Relaxed surfaces of Ta3WS8 (Imm2)

Miller indices refer to the conventional cell with roughly a = 3.3 Å, b = 25.4 Å, c = 5.7 Å. A slab's termination, or an adsorbate's site, needn't be the most stable one. Unless it was free, the lattice is the bulk crystal's, which may come from another functional.

A (010) slab (8 S, 3 Ta and 1 W atoms), relaxed in r2SCAN+rVV10 with the first 4 atoms held:
12
Lattice="3.2886 0 0 0 5.7065 0 0 0 24.0916" pbc="T T F"
S 1.644 0.977 10.575
S 0 3.832 10.578
S 0 1.911 13.543
S 1.644 4.811 13.574
S 1.644 0.978 7.452
S 0 3.83 7.451
Ta 0 0.024 9.016
Ta 1.644 2.88 9.018
W 0 0.05 15.087
Ta 1.644 2.857 15.089
S 0 1.91 16.643
S 1.644 4.813 16.611
